Relaxed structures: AlAs0.9375P0.0625/Al0.9375Ga0.0625As on GaAs(001)

Each layer is strained to the substrate's lattice, and an alloy is one quasirandom cell.

A superlattice of the two layers (Al47As47GaP), relaxed in r2SCAN:
96
Lattice="7.9917 0 0 0 7.9917 0 0 0 33.999" pbc="T T T"
Al 0 0.001 0.696
Al 3.996 -0.001 0.697
Al 0 3.995 0.696
Al 3.996 3.996 0.697
As 1.997 0.002 2.116
As 5.995 0.002 2.116
As 1.997 3.994 2.116
As 5.995 3.994 2.116
Al 1.994 1.998 3.538
Al 5.997 1.998 3.538
Al 1.997 5.994 3.531
Al 5.995 5.994 3.531
As 3.996 1.998 4.95
As 3.996 5.994 4.946
As 0 1.998 4.968
As 0 5.994 4.95
Al 0 4.006 6.38
Al 3.996 3.997 6.364
Al 0 7.982 6.38
Al 3.996 7.991 6.364
As 2.006 4.006 7.79
As 5.986 4.006 7.79
As 2.006 7.982 7.79
As 5.986 7.982 7.79
Al 2.001 1.998 9.19
Al 5.991 1.998 9.19
Al 2.041 5.994 9.227
Al 5.951 5.994 9.227
As 0 1.998 10.603
As 3.996 1.998 10.605
As 0 5.994 10.6
P 3.996 5.994 10.602
Al 0 3.999 12.016
Al 3.996 4.04 11.977
Al 3.996 7.948 11.977
Al 0 7.989 12.016
As 2.008 4.004 13.415
As 5.984 4.004 13.415
As 2.008 7.983 13.415
As 5.984 7.983 13.415
Al 2.009 1.998 14.824
Al 5.983 1.998 14.824
Al 1.999 5.994 14.842
Al 5.993 5.994 14.842
As 0 1.998 16.235
As 3.996 1.998 16.256
As 0 5.994 16.257
As 3.996 5.994 16.26
Al 0 0.005 17.667
Al 3.996 0.001 17.675
Al 0 3.991 17.667
Al 3.996 3.995 17.675
As 1.996 0.002 19.09
As 5.996 0.002 19.09
As 1.996 3.993 19.09
As 5.996 3.994 19.09
Al 1.997 1.998 20.512
Al 5.994 1.998 20.511
Al 1.996 5.994 20.506
Al 5.995 5.994 20.507
As 3.997 1.998 21.93
As 7.991 1.998 21.931
As 0 5.994 21.927
As 3.996 5.994 21.924
Al 0.001 3.998 23.348
Al 3.995 3.998 23.346
Al 0.001 7.99 23.347
Al 3.995 7.989 23.346
As 1.998 0 24.765
As 5.993 0.003 24.763
As 1.998 3.996 24.765
As 5.993 3.993 24.763
Al 1.998 1.998 26.183
Al 5.994 1.998 26.186
Al 1.998 5.994 26.18
Ga 5.994 5.994 26.185
As 0 1.998 27.601
As 3.996 1.998 27.603
As 0.004 5.994 27.605
As 3.992 5.994 27.604
Al 3.998 0 29.02
Al 7.99 0.001 29.02
Al 3.998 3.995 29.02
Al 7.99 3.995 29.02
As 5.994 0 30.44
As 1.998 3.997 30.438
As 5.994 3.995 30.44
As 1.998 7.991 30.438
Al 1.999 1.998 31.857
Al 5.993 1.998 31.859
Al 1.996 5.994 31.857
Al 5.996 5.994 31.857
As 0 1.998 33.275
As 3.995 1.998 33.277
As 0 5.994 33.278
As 3.996 5.994 33.276
